Relaxed structures: Au(111) on Mo2N(100) (anti-anatase structure)

The metal film is strained to fit the substrate, and the learned potential PET-MAD placed it. DFT then relaxed the substrate's upper half and the film's two nearest planes, with the rest of the film rigid.

The substrate's slab alone (32 Mo and 16 N atoms), relaxed in r2SCAN+rVV10:
48
Lattice="-8.4955 0 0 -4.2477 -7.9034 0 0 0 27.1819" pbc="T T F"
N -10.62 -5.799 5.5
N -6.372 -5.799 5.5
N -8.495 -0.123 5.5
N -4.247 -0.123 5.5
Mo -10.618 -7.889 5.732
Mo -6.37 -7.889 5.732
Mo -8.495 -5.934 5.732
Mo -4.248 -5.934 5.732
Mo -6.371 -3.764 5.71
Mo -2.123 -3.764 5.71
Mo -8.494 -2.157 5.711
Mo -4.247 -2.157 5.711
Mo -8.495 -7.793 7.729
Mo -4.248 -7.793 7.729
Mo -10.619 -6.038 7.729
Mo -6.372 -6.038 7.729
Mo -8.495 -4.062 7.729
Mo -4.248 -4.062 7.729
N -6.372 -3.952 7.729
N -2.124 -3.952 7.729
N -8.495 -1.976 7.729
N -4.248 -1.976 7.729
Mo -6.372 -1.866 7.729
Mo -2.124 -1.866 7.729
Mo -6.382 -0.204 9.85
Mo -2.134 -0.204 9.85
N -8.515 -7.88 9.886
N -4.267 -7.88 9.886
N -10.6 -5.955 9.882
N -6.352 -5.955 9.883
Mo -8.485 -5.728 9.853
Mo -4.237 -5.728 9.853
Mo -6.373 -3.861 9.921
Mo -2.126 -3.861 9.921
Mo -8.493 -2.07 9.919
Mo -4.245 -2.07 9.919
Mo -8.494 -7.699 11.886
Mo -4.246 -7.699 11.886
Mo -10.621 -6.113 11.88
Mo -6.374 -6.113 11.88
Mo -8.493 -3.939 11.903
Mo -4.245 -3.939 11.903
Mo -6.374 -1.979 11.903
Mo -2.126 -1.979 11.903
N -10.616 -4.077 12.133
N -6.368 -4.077 12.133
N -8.499 -1.837 12.127
N -4.251 -1.837 12.127

The strained film alone (36 Au atoms), relaxed in r2SCAN+rVV10:
36
Lattice="-8.4955 0 0 -4.2477 -7.9034 0 0 0 27.1819" pbc="T T F"
Au -12.479 -7.67 14.35
Au -9.647 -7.67 14.35
Au -6.815 -7.67 14.35
Au -11.063 -5.036 14.35
Au -8.231 -5.036 14.35
Au -5.399 -5.036 14.35
Au -9.647 -2.401 14.35
Au -6.815 -2.401 14.35
Au -3.983 -2.401 14.35
Au -9.643 -5.978 16.696
Au -6.811 -5.978 16.696
Au -3.979 -5.978 16.696
Au -8.227 -3.343 16.696
Au -5.395 -3.343 16.696
Au -2.563 -3.343 16.696
Au -6.811 -0.709 16.696
Au -3.979 -0.709 16.696
Au -1.147 -0.709 16.696
Au -11.049 -6.914 18.997
Au -8.217 -6.914 18.997
Au -5.385 -6.914 18.997
Au -9.633 -4.279 18.997
Au -6.801 -4.279 18.997
Au -3.969 -4.279 18.997
Au -8.217 -1.645 18.997
Au -5.385 -1.645 18.997
Au -2.554 -1.645 18.997
Au -12.465 -7.792 21.364
Au -9.633 -7.792 21.364
Au -6.801 -7.792 21.364
Au -11.049 -5.158 21.364
Au -8.217 -5.158 21.364
Au -5.385 -5.158 21.364
Au -9.633 -2.523 21.364
Au -6.801 -2.523 21.364
Au -3.969 -2.523 21.364
